Relaxed structures from a DFT study of an N dangling bond (backed by two Si) near the interface of SiO2 on Si3N4 (model 2)

They can include metastable forms and reference structures, such as a clean host or a free molecule. Learned potentials proposed many of the starting structures, and made any amorphous part.

A periodic cell (H16N81O72Si94, charge +2, net moment 1 μB), relaxed in r2SCAN:
263
Lattice="11.3 0 0 0 11.3 0 -0.2279 0.9257 25.4412" pbc="T T T"
Si 1.556 0.637 0.126
O 9.909 2.117 0.133
O 3.144 3.368 0.126
O 10.486 9.238 0.112
H 6.369 5.015 0.28
H 2.457 9.152 0.669
N 7.233 5.184 0.781
O 10.72 6.546 0.833
Si 8.743 1.256 0.885
N 2.128 5.796 0.861
H 7.651 9.039 0.851
O 2.944 0.901 0.991
H 2.744 6.567 1.082
N 0.369 0.129 1.235
N 7.029 8.343 1.229
Si 0.241 9.682 1.256
N 7.381 2.327 1.363
Si 3.131 2.453 1.461
N 1.856 9.068 1.485
N 9.607 4.223 1.565
Si 7.318 6.653 1.635
Si 7.907 3.941 1.783
H 5.71 0.407 1.922
N 1.625 2.981 2.236
Si 1.767 4.802 2.207
Si 10.217 5.736 2.163
Si 6.054 1.765 2.394
N 9.248 0.791 2.52
N 4.526 2.695 2.496
N 5.822 6.744 2.478
Si 5.935 8.427 2.536
N 8.736 6.508 2.736
Si 10.852 0.162 2.75
N 10.852 9.73 2.826
N 0.403 5.542 3.049
N 4.329 8.97 2.974
Si 2.657 9.265 2.984
H 5.335 6.102 3.075
H 10.105 9.12 3.124
H 3.26 0.313 3.168
N 7.493 4.233 3.484
N 2.809 4.868 3.585
N 3.013 10.861 3.807
Si 1.183 2.422 3.888
Si 3.845 3.505 3.942
Si 8.478 1.191 4.002
N 6.823 1.702 3.988
N 0.378 0.882 4.098
Si 8.176 5.648 4.137
N 6.492 8.974 4.115
N 1.98 8.345 4.238
H 0.996 8.591 4.342
Si 1.268 5.073 4.487
N 2.739 2.365 4.622
Si 6.749 3.307 4.734
Si 4.854 8.794 4.662
N 0.411 3.611 4.908
N 9.242 2.396 5.037
N 5.098 3.734 5.092
N 9.576 5.423 5.168
N 7.028 6.433 5.166
N 4.273 7.234 5.247
Si 7.34 8.121 5.31
N 8.849 11.201 5.258
N 9.009 8.236 5.537
Si 10.128 3.816 5.6
Si 2.602 7.463 5.558
Si 3.47 11.123 5.553
Si 0.503 0.244 5.772
N 1.797 5.946 5.8
N -0.005 9.869 5.836
N 4.361 9.775 5.939
Si 9.593 9.796 5.875
Si 5.589 6.678 6.162
N 2.059 0.45 6.342
N 4.38 1.079 6.283
Si 9.288 1.242 6.28
Si 2.925 2.008 6.277
N 7.416 3.756 6.286
Si 9.557 6.722 6.347
N 6.335 8.203 6.737
N 10.837 1.12 6.901
Si 4.92 3.823 6.852
N 10.998 7.169 7.092
N 2.004 8.068 7.117
Si 0.429 8.783 7.141
N 3.249 3.454 7.185
N 5.517 5.432 7.316
Si 1.24 6.442 7.313
Si 5.443 9.546 7.317
N 10.208 3.795 7.404
Si 7.244 5.121 7.414
N 8.591 6.156 7.642
N 6.348 10.993 7.616
N 8.344 1.406 7.686
Si 5.152 1.03 7.806
Si 7.391 2.81 7.765
N 9.368 9.795 7.768
N 5.722 2.618 7.862
H 8.859 8.93 7.997
Si 10.86 2.345 8.132
Si 7.917 11.161 8.28
N 10.768 9.562 8.419
N 1.15 2.622 8.614
Si 2.366 3.789 8.61
Si 9.331 4.833 8.586
N 1.754 5.45 8.627
N 7.777 4.105 8.778
N 4.677 9.356 8.784
H 4.121 8.494 8.942
N 4.286 0.803 9.301
H 8.053 10.88 9.67
N 10.351 1.925 9.81
N 10.086 5.298 10.033
Si 2.041 6.44 9.997
N 3.529 7.312 9.962
Si 4.478 10.525 10.002
N 3.202 3.454 10.136
Si 11.052 8.886 10.058
Si 0.705 2.182 10.24
N 1.173 7.928 10.165
H 4.376 6.857 10.282
Si 3.556 1.794 10.532
N 9.581 8.131 10.601
H 6.914 8.443 10.668
N 1.928 1.171 10.791
N 2.991 10.096 10.85
Si 2.724 8.447 10.997
Si 9.55 6.527 11.101
N 0.126 10.211 11.054
N 7.81 1.572 11.169
N 0.671 3.55 11.23
N 5.714 10.745 11.195
H 7.206 2.382 11.283
Si 9.47 2.008 11.365
Si 2.249 4.031 11.495
Si 10.667 4.539 11.54
N 2.14 5.685 11.53
Si 8.125 8.667 11.454
N 8.509 10.335 11.508
Si 1.633 10.975 11.509
O 7.976 6.326 11.639
Si 7.234 11.397 11.8
Si 10.076 10.636 12.019
N 4.374 1.66 12.112
N 9.463 3.525 12.172
N 10.377 0.986 12.415
O 4.538 5.445 12.404
N 10.652 6.072 12.375
N 3.046 7.937 12.594
Si 5.056 11.426 12.629
Si 3.144 6.262 12.804
O 2.62 3.454 12.942
O 6.954 3.974 12.92
N 8.084 8.259 13.154
Si 7.728 6.584 13.304
H 3.38 8.616 13.264
N 1.491 11.198 13.251
Si 5.64 4.801 13.415
O 3.999 10.543 13.445
N 6.583 11.484 13.423
Si 3.844 2.586 13.503
Si 8.489 3.903 13.532
N 10.27 10.123 13.641
Si -0.104 11.568 13.812
O 6.281 6.21 13.957
N 8.797 5.495 14.136
Si 10.33 6.289 14.11
O 4.859 3.63 14.236
O 2.775 5.851 14.318
Si 9.122 9.069 14.3
Si 2.822 11.29 14.296
O 3.349 1.508 14.587
O 8.679 2.788 14.697
O 10.007 7.762 14.767
O 0.242 5.696 14.988
Si 6.878 11.049 15.078
O 8.138 9.99 15.249
O 0.055 0.888 15.262
Si 1.762 5.582 15.556
O 5.549 10.342 15.686
O 2.825 10.549 15.72
O 7.088 1.123 15.937
O 1.881 4.069 16.122
Si 8.247 2.232 16.177
Si 4.196 10.15 16.542
O 2.146 6.658 16.698
Si 10.956 0.89 16.845
O 9.412 1.358 16.905
O 4.007 8.595 16.894
O 7.823 3.541 17.053
O 3.038 2.042 17.319
Si 1.79 3.053 17.381
O 9.013 5.98 17.411
O 0.468 2.131 17.455
O 10.659 8.111 17.54
O 0.041 10.734 17.486
Si 2.938 7.673 17.687
O 4.282 11.069 17.863
Si 7.894 4.904 17.952
O 6.404 5.577 18.059
Si 10.103 6.787 18.316
O 1.788 8.697 18.324
Si 0.239 9.291 18.253
Si 3.745 1.156 18.462
O 3.936 6.786 18.658
O 1.803 3.897 18.75
O 0.096 5.896 18.758
O 4.956 2.054 19.048
Si 5.255 5.955 19.171
O 8.469 4.565 19.426
O 2.698 0.845 19.68
Si 0.842 4.787 19.688
O 9.396 7.308 19.689
O 10.861 9.485 19.741
O 4.7 4.572 19.817
O 8.782 2.113 20.104
Si 4.957 3.069 20.312
O 10.932 3.865 20.303
Si 9.328 3.643 20.427
O 6.022 6.738 20.382
Si 9.873 8.529 20.636
O 1.893 5.423 20.752
O 6.446 11.748 20.784
Si 7.487 1.681 20.984
O 6.433 2.943 20.997
Si 2.945 1.166 21.252
O 3.742 2.603 21.318
O 8.529 9.2 21.26
O 8.922 4.005 21.95
O 10.774 7.969 21.869
O 3.975 11.356 21.861
Si 2.676 6.03 22.049
Si 5.923 6.497 21.988
O 1.534 1.124 22.065
Si 5.564 11.321 22.115
O 4.298 6.243 22.209
O 2.113 7.542 22.155
O 8.176 1.314 22.424
O 6.094 9.852 22.412
Si 7.515 9.104 22.535
O 6.644 5.193 22.602
O 1.135 9.921 22.553
O 6.887 7.613 22.727
Si 0.829 8.349 22.658
Si 0.811 11.392 23.101
Si 7.933 4.421 23.159
O 2.158 5.057 23.245
O 10.501 11.536 23.38
O 5.879 0.937 23.451
Si 7.342 1.568 23.788
O 8.38 9.806 23.76
O 7.273 3.163 23.964
O 8.895 5.168 24.239
O 0.626 7.988 24.216
Si 9.36 10.944 24.418
O 1.078 2.822 24.568
Si 1.594 4.374 24.575
O 1.526 11.586 24.57
N 0.18 5.249 25.094
N 8.259 12.188 25.12
Si 9.89 4.65 25.426
Si 0.463 6.938 25.396

A periodic cell (H16N81O72Si94, charge +2, net moment 1 μB), relaxed in r2SCAN:
263
Lattice="11.3 0 0 0 11.3 0 -0.2279 0.9257 25.4412" pbc="T T T"
Si 1.503 0.633 0.13
O 9.869 2.12 0.122
O 3.092 3.376 0.126
H 6.532 5.049 0.087
O 10.46 9.238 0.121
H 2.401 9.141 0.66
N 7.245 5.195 0.79
O 10.669 6.534 0.811
H 7.545 9.027 0.78
Si 8.706 1.254 0.881
N 2.079 5.814 0.855
O 2.897 0.904 0.975
H 2.59 6.64 1.15
N 0.319 0.136 1.247
N 6.989 8.307 1.214
N 7.335 2.33 1.344
Si 0.209 9.681 1.282
Si 3.08 2.447 1.454
N 9.572 4.225 1.547
N 1.813 9.07 1.484
Si 7.37 6.667 1.649
Si 7.88 3.917 1.793
H 5.663 0.401 1.888
N 1.565 2.98 2.218
Si 1.73 4.795 2.187
Si 10.201 5.737 2.156
Si 5.996 1.754 2.369
N 9.199 0.816 2.515
N 4.481 2.7 2.478
N 5.91 6.673 2.528
Si 5.866 8.379 2.514
N 8.749 6.508 2.749
Si 10.798 0.167 2.767
N 10.8 9.744 2.838
N 4.301 8.899 2.908
N 0.364 5.528 3.038
H 5.375 5.999 3.042
Si 2.652 9.293 2.983
H 2.781 0.349 3.214
H 10.1 9.119 3.209
N 7.476 4.247 3.477
N 2.767 4.87 3.559
N 2.797 10.841 3.814
Si 1.101 2.424 3.879
Si 3.787 3.498 3.919
Si 8.431 1.182 4.005
N 6.776 1.71 3.959
N 0.24 0.935 4.126
N 6.461 8.921 4.086
Si 8.168 5.661 4.156
N 1.952 8.26 4.172
H 0.978 8.532 4.298
Si 1.232 5.06 4.477
N 2.657 2.394 4.599
Si 4.796 8.791 4.59
Si 6.682 3.3 4.686
N 0.346 3.621 4.895
N 9.125 2.465 5.098
N 5.048 3.75 5.063
N 9.551 5.439 5.202
N 7.022 6.413 5.202
N 4.256 7.194 5.167
N 8.827 11.262 5.226
Si 7.312 8.125 5.325
Si 2.593 7.398 5.485
N 8.99 8.239 5.525
Si 3.337 11.131 5.454
Si 10.107 3.846 5.637
Si 0.411 0.263 5.8
N 1.773 5.888 5.803
N 4.249 9.774 5.851
N 11.194 9.898 5.947
Si 9.46 9.829 5.988
Si 5.543 6.694 6.124
N 4.271 1.106 6.208
N 1.969 0.488 6.348
Si 9.19 1.251 6.337
Si 2.826 2.018 6.251
N 7.38 3.723 6.25
Si 9.571 6.782 6.364
N 6.245 8.214 6.702
Si 4.824 3.85 6.817
N 10.762 1.19 6.906
N 2.087 8.011 7.046
N 11.024 7.203 7.111
Si 0.55 8.796 7.133
N 3.174 3.471 7.164
Si 5.324 9.572 7.226
N 5.496 5.424 7.268
Si 1.271 6.445 7.319
N 10.174 3.811 7.432
Si 7.231 5.178 7.378
N 6.155 11.053 7.473
N 8.592 6.175 7.645
N 8.834 10.013 7.578
Si 5.036 1.05 7.718
N 8.209 1.414 7.706
N 5.639 2.653 7.803
Si 7.311 2.819 7.8
Si 10.841 2.363 8.157
H 9.074 9.287 8.246
Si 7.696 11.123 8.173
N 1.133 2.644 8.639
Si 2.36 3.8 8.629
Si 9.3 4.849 8.588
N 0.306 9.483 8.642
N 7.72 4.146 8.748
N 1.822 5.487 8.67
N 4.629 9.38 8.738
H 4.14 8.495 8.942
N 4.287 0.821 9.29
H 7.658 10.941 9.589
N 10.359 1.927 9.841
N 10.101 5.27 10.022
Si 4.507 10.536 9.974
N 3.223 3.442 10.142
Si 2.21 6.418 10.064
N 3.695 7.29 10.053
Si 0.002 8.847 10.177
Si 0.724 2.169 10.258
H 4.577 6.852 10.286
N 1.361 7.862 10.417
Si 3.579 1.787 10.537
N 9.734 8.142 10.574
H 7.056 8.452 10.595
N 1.953 1.157 10.806
N 3.081 10.087 10.93
Si 9.631 6.536 11.07
Si 2.914 8.422 11.123
N 7.836 1.596 11.238
N 0.218 10.175 11.201
N 5.755 10.73 11.172
N 0.717 3.542 11.252
Si 9.493 2.022 11.384
H 7.232 2.388 11.44
Si 8.255 8.689 11.395
Si 2.298 3.997 11.531
Si 10.712 4.535 11.53
N 8.599 10.362 11.457
N 2.249 5.648 11.592
O 8.054 6.343 11.608
Si 1.717 10.97 11.566
Si 7.281 11.376 11.768
Si 10.136 10.666 12.038
N 4.418 1.633 12.116
N 9.519 3.534 12.192
N 10.723 6.074 12.346
N 10.441 1.013 12.431
O 4.637 5.377 12.413
Si 5.098 11.389 12.616
N 3.26 7.889 12.7
O 7.044 3.957 12.949
Si 3.268 6.205 12.856
O 2.675 3.405 12.972
N 8.17 8.278 13.109
Si 7.803 6.603 13.268
N 1.556 11.234 13.307
Si 5.734 4.777 13.44
H 3.583 8.533 13.405
N 6.633 11.424 13.403
Si 3.926 2.563 13.519
O 4.056 10.531 13.481
Si 8.576 3.919 13.559
N 10.282 10.198 13.689
Si -0.039 11.622 13.841
O 6.365 6.212 13.939
N 8.875 5.527 14.121
Si 10.413 6.307 14.074
O 4.948 3.603 14.253
Si 9.165 9.073 14.299
Si 2.898 11.295 14.338
O 2.888 5.783 14.366
O 3.459 1.498 14.628
O 8.767 2.814 14.732
O 10.104 7.791 14.724
O 0.324 5.711 14.948
Si 6.913 11.028 15.067
O 0.091 0.942 15.292
O 8.163 9.954 15.26
Si 1.819 5.565 15.567
O 5.595 10.335 15.713
O 2.873 10.547 15.757
O 7.132 1.121 15.894
Si 8.279 2.229 16.183
O 1.878 4.059 16.156
Si 4.244 10.146 16.575
O 2.177 6.659 16.698
Si 10.972 0.894 16.871
O 9.424 1.347 16.931
O 4.043 8.593 16.929
O 7.821 3.528 17.06
O 3.035 2.025 17.33
Si 1.794 3.044 17.414
O 9.007 5.97 17.402
O 0.468 2.128 17.515
O 10.667 8.098 17.53
O 0.055 10.723 17.477
Si 2.955 7.672 17.699
O 4.324 11.07 17.891
Si 7.893 4.895 17.955
O 6.401 5.565 18.07
Si 0.243 9.28 18.247
Si 10.102 6.776 18.304
O 1.794 8.69 18.325
Si 3.753 1.151 18.476
O 0.09 5.878 18.744
O 3.937 6.778 18.677
O 1.819 3.891 18.781
O 4.952 2.067 19.057
Si 5.257 5.949 19.185
O 8.473 4.561 19.426
O 2.698 0.839 19.685
Si 0.839 4.787 19.695
O 9.39 7.301 19.672
O 10.852 9.478 19.728
O 4.698 4.574 19.844
O 8.776 2.109 20.106
Si 4.951 3.069 20.329
O 10.931 3.865 20.314
Si 9.327 3.637 20.43
O 6.024 6.742 20.39
Si 9.867 8.517 20.624
O 1.877 5.45 20.752
O 6.434 11.744 20.775
Si 7.479 1.673 20.982
O 6.43 2.939 21.008
Si 2.933 1.158 21.259
O 3.736 2.593 21.331
O 8.526 9.181 21.261
O 10.776 7.948 21.843
O 3.962 11.341 21.859
O 8.912 4.003 21.951
Si 5.909 6.498 21.993
O 1.518 1.12 22.064
Si 2.662 6.037 22.058
Si 5.552 11.306 22.103
O 4.285 6.248 22.213
O 2.111 7.55 22.183
O 8.164 1.302 22.421
O 6.085 9.835 22.385
Si 7.508 9.094 22.534
O 1.107 9.924 22.541
O 6.615 5.185 22.603
O 6.879 7.602 22.745
Si 0.811 8.352 22.654
Si 7.905 4.405 23.146
Si 0.783 11.392 23.1
O 2.138 5.045 23.235
O 5.866 0.914 23.443
O 10.472 11.529 23.376
Si 7.323 1.552 23.782
O 8.357 9.801 23.763
O 7.245 3.149 23.95
O 8.839 5.172 24.239
O 0.572 7.997 24.206
Si 9.342 10.937 24.427
O 1.028 2.818 24.562
Si 1.556 4.364 24.561
O 1.487 11.589 24.569
N 0.142 5.251 25.062
N 8.232 12.182 25.119
Si 9.859 4.647 25.402
Si 0.421 6.939 25.379

A periodic cell (H16N81O72Si94, charge +2, net moment 1 μB), relaxed in r2SCAN:
263
Lattice="11.3 0 0 0 11.3 0 -0.2279 0.9257 25.4412" pbc="T T T"
H 6.581 5.092 0.047
Si 1.503 0.655 0.122
O 9.867 2.15 0.107
O 3.087 3.4 0.12
O 10.462 9.255 0.119
H 2.393 9.157 0.664
N 7.251 5.235 0.79
O 10.678 6.559 0.808
H 7.538 9.066 0.782
Si 8.705 1.287 0.867
N 2.083 5.835 0.865
O 2.89 0.934 0.975
N 0.315 0.162 1.236
H 2.588 6.665 1.159
N 6.988 8.341 1.215
N 7.332 2.366 1.333
Si 0.203 9.709 1.282
Si 3.072 2.479 1.452
N 9.574 4.257 1.539
N 1.805 9.095 1.488
Si 7.38 6.706 1.651
Si 7.883 3.947 1.791
H 5.658 0.44 1.879
N 1.56 3.017 2.22
Si 1.728 4.827 2.202
Si 10.206 5.768 2.155
Si 5.99 1.793 2.36
N 9.201 0.868 2.499
N 4.473 2.734 2.475
N 5.916 6.699 2.526
Si 5.858 8.407 2.51
Si 10.793 0.205 2.756
N 8.757 6.541 2.75
N 10.786 9.782 2.833
N 4.292 8.915 2.905
N 0.361 5.561 3.047
H 5.385 6.018 3.035
Si 2.646 9.324 2.985
H 2.789 0.379 3.208
H 10.087 9.158 3.206
N 7.481 4.282 3.474
N 2.759 4.9 3.577
N 2.796 10.872 3.81
N 6.773 1.751 3.948
Si 1.095 2.46 3.88
Si 3.78 3.525 3.922
Si 8.429 1.229 3.988
N 0.234 0.972 4.116
N 6.452 8.948 4.081
Si 8.175 5.694 4.157
N 1.943 8.301 4.183
H 0.973 8.585 4.312
Si 1.224 5.095 4.493
N 2.651 2.419 4.598
Si 4.788 8.814 4.588
Si 6.679 3.337 4.683
N 0.341 3.652 4.906
N 9.113 2.498 5.112
N 5.043 3.779 5.062
N 9.551 5.475 5.214
N 7.021 6.442 5.196
N 4.243 7.221 5.172
N 8.821 11.298 5.178
Si 7.307 8.154 5.318
Si 3.329 11.156 5.449
Si 2.583 7.444 5.499
N 8.986 8.272 5.52
Si 10.101 3.877 5.654
Si 0.402 0.298 5.784
N 1.757 5.935 5.818
N 4.239 9.797 5.849
N 11.193 9.934 5.939
Si 9.448 9.874 5.963
Si 5.539 6.719 6.118
N 4.26 1.13 6.207
N 7.379 3.76 6.246
N 1.957 0.511 6.348
Si 9.166 1.251 6.341
Si 2.817 2.043 6.251
Si 9.551 6.818 6.378
N 6.241 8.238 6.691
Si 4.816 3.876 6.816
N 10.749 1.218 6.895
N 11.023 7.224 7.119
N 2.075 8.063 7.066
Si 0.524 8.825 7.131
N 3.164 3.5 7.158
Si 5.319 9.589 7.22
N 5.493 5.45 7.264
Si 1.283 6.479 7.348
N 10.17 3.841 7.445
Si 7.228 5.212 7.386
N 8.837 10.113 7.535
N 6.145 11.071 7.459
Si 5.032 1.07 7.714
N 8.184 1.457 7.702
N 8.59 6.203 7.663
N 5.623 2.679 7.802
Si 7.292 2.855 7.797
Si 10.833 2.385 8.154
H 9.525 9.782 8.231
Si 7.682 11.157 8.162
N 1.132 2.653 8.631
Si 2.358 3.81 8.633
Si 9.291 4.867 8.606
N 11.184 9.269 8.619
N 1.826 5.503 8.686
N 4.636 9.374 8.734
N 7.704 4.176 8.752
H 4.166 8.482 8.947
N 4.297 0.817 9.287
H 7.656 10.983 9.578
N 10.362 1.927 9.832
Si 4.518 10.529 9.969
N 3.23 3.436 10.141
N 10.088 5.25 10.055
Si 2.23 6.412 10.095
N 3.724 7.273 10.07
Si 0.729 2.159 10.248
Si 0.004 8.747 10.22
H 4.608 6.836 10.299
Si 3.589 1.78 10.535
N 1.395 7.837 10.485
H 7.063 8.38 10.612
N 9.752 8.084 10.701
N 1.964 1.148 10.788
N 3.095 10.071 10.921
Si 9.609 6.479 11.142
Si 2.942 8.405 11.149
N 0.232 10.192 11.075
N 7.843 1.58 11.231
N 0.732 3.526 11.249
N 5.763 10.717 11.165
Si 9.501 1.992 11.383
Si 8.247 8.659 11.421
N 8.592 10.331 11.43
H 7.244 2.371 11.452
Si 2.312 3.977 11.541
Si 1.726 10.954 11.532
Si 10.72 4.494 11.551
N 2.28 5.626 11.614
O 8.039 6.263 11.668
Si 7.291 11.359 11.756
Si 10.148 10.63 11.973
N 4.421 1.618 12.117
N 9.53 3.494 12.212
N 10.452 0.97 12.399
O 4.662 5.334 12.437
N 10.73 6.012 12.395
Si 5.111 11.374 12.611
N 3.329 7.867 12.716
Si 3.305 6.184 12.875
O 2.673 3.379 12.982
O 7.052 3.901 12.996
N 8.139 8.245 13.133
Si 7.792 6.567 13.316
N 1.558 11.181 13.275
H 3.66 8.504 13.425
N 6.646 11.41 13.395
Si 3.917 2.53 13.528
Si 5.742 4.724 13.478
O 4.072 10.508 13.47
Si 8.591 3.878 13.584
N 10.314 10.112 13.606
Si -0.049 11.55 13.805
O 6.366 6.155 14
Si 10.417 6.272 14.118
N 8.881 5.489 14.155
O 4.939 3.556 14.28
Si 9.179 9.049 14.277
Si 2.894 11.249 14.317
O 2.902 5.768 14.379
O 3.431 1.458 14.621
O 10.09 7.759 14.743
O 8.804 2.779 14.755
O 0.334 5.695 14.991
Si 6.936 11.012 15.058
O 8.206 9.963 15.242
O 0.059 0.856 15.265
Si 1.839 5.551 15.584
O 5.618 10.308 15.701
O 2.886 10.503 15.739
O 7.142 1.102 15.896
Si 8.296 2.199 16.2
O 1.911 4.044 16.161
Si 4.263 10.125 16.561
O 2.198 6.645 16.713
Si 10.979 0.854 16.853
O 4.066 8.576 16.934
O 9.434 1.313 16.952
O 7.837 3.504 17.07
O 3.06 2.01 17.326
Si 1.811 3.017 17.406
O 9.02 5.954 17.406
O 0.49 2.095 17.461
O 10.686 8.076 17.538
O 0.075 10.697 17.482
Si 2.976 7.662 17.708
O 4.344 11.057 17.872
Si 7.907 4.877 17.956
O 6.415 5.548 18.068
Si 10.116 6.757 18.31
O 1.814 8.675 18.336
Si 0.261 9.259 18.255
Si 3.776 1.134 18.469
O 0.1 5.851 18.741
O 3.956 6.769 18.686
O 1.815 3.849 18.784
O 4.972 2.051 19.055
Si 5.275 5.937 19.184
O 8.485 4.551 19.431
O 2.72 0.819 19.678
Si 0.849 4.764 19.694
O 9.408 7.283 19.681
O 10.866 9.461 19.734
O 4.712 4.564 19.842
O 8.787 2.1 20.113
Si 4.963 3.058 20.324
O 10.941 3.851 20.327
Si 9.336 3.628 20.437
O 6.045 6.733 20.386
Si 9.874 8.508 20.628
O 1.894 5.438 20.739
O 6.441 11.737 20.779
Si 7.487 1.665 20.984
O 6.44 2.932 21.009
Si 2.942 1.15 21.251
O 3.746 2.584 21.322
O 8.529 9.175 21.256
O 10.772 7.953 21.863
O 3.966 11.335 21.863
O 8.918 4.001 21.956
Si 2.667 6.043 22.042
Si 5.915 6.501 21.988
O 1.524 1.124 22.052
Si 5.556 11.303 22.107
O 4.289 6.261 22.201
O 2.108 7.555 22.157
O 8.167 1.3 22.425
O 6.089 9.832 22.392
Si 7.515 9.095 22.533
O 1.114 9.934 22.537
O 6.612 5.184 22.601
O 6.887 7.602 22.744
Si 0.82 8.361 22.651
Si 7.905 4.41 23.143
Si 0.789 11.403 23.095
O 2.14 5.062 23.227
O 5.867 0.915 23.444
O 10.478 11.54 23.372
Si 7.323 1.558 23.781
O 8.364 9.811 23.759
O 7.246 3.154 23.948
O 8.827 5.194 24.235
O 0.604 8.016 24.209
Si 9.345 10.952 24.422
O 1.026 2.84 24.552
Si 1.554 4.385 24.552
O 1.492 11.611 24.563
N 0.142 5.277 25.05
N 8.235 12.199 25.118
Si 9.859 4.676 25.392
Si 0.432 6.96 25.379
